Relaxed point defects in TaCNb (P-3m1)

Each is one defect in a periodic cell, named by the atoms that it adds and removes. Nearby atoms may have rearranged, and its site needn't be the most stable one. Unless it was free, the lattice is the bulk crystal's, which may come from another functional.

One C vacancy (C17Nb18Ta18), relaxed in r2SCAN:
53
Lattice="-9.366 0 0 4.683 -8.1112 0 0 0 9.9271" pbc="T T T"
Ta -3.099 -7.197 1.199
Ta 0 -7.209 1.228
Ta 3.099 -7.197 1.199
Ta -4.683 -4.522 1.222
Ta -1.56 -4.507 1.228
Ta 1.56 -4.507 1.228
Ta -6.258 -1.795 1.222
Ta -3.108 -1.795 1.222
Ta 0 -1.829 1.199
C -4.683 -2.704 2.446
C -3.127 -5.415 2.458
C 0 -5.407 2.466
C 3.127 -5.415 2.458
C -1.557 -2.696 2.458
C 1.557 -2.696 2.458
C -6.253 0 2.458
C -3.113 0 2.458
Nb -1.575 -6.317 3.716
Nb 1.575 -6.317 3.716
Nb -6.244 -3.605 3.708
Nb -3.122 -3.605 3.708
Nb 0 -3.589 3.716
Nb -4.683 -0.902 3.708
Nb -4.683 -6.271 3.758
Nb -7.772 -0.92 3.758
Nb -1.594 -0.92 3.758
Nb -3.126 -7.212 6.211
Nb 0 -7.213 6.201
Nb 3.126 -7.212 6.211
Nb -4.683 -4.504 6.192
Nb -1.564 -4.505 6.201
Nb 1.564 -4.505 6.201
Nb -6.242 -1.804 6.192
Nb -3.124 -1.804 6.192
Nb 0 -1.798 6.211
C -3.123 -5.409 7.469
C 0 -5.407 7.457
C 3.123 -5.409 7.469
C -4.683 -2.704 7.471
C -1.56 -2.702 7.469
C 1.56 -2.702 7.469
C -6.246 0 7.469
C -3.12 0 7.469
C 0 0 7.475
Ta -4.683 -6.311 8.707
Ta -1.559 -6.308 8.715
Ta 1.559 -6.308 8.715
Ta -6.244 -3.605 8.706
Ta -3.122 -3.605 8.706
Ta 0 -3.607 8.715
Ta -7.807 -0.9 8.707
Ta -4.683 -0.901 8.706
Ta -1.559 -0.9 8.707
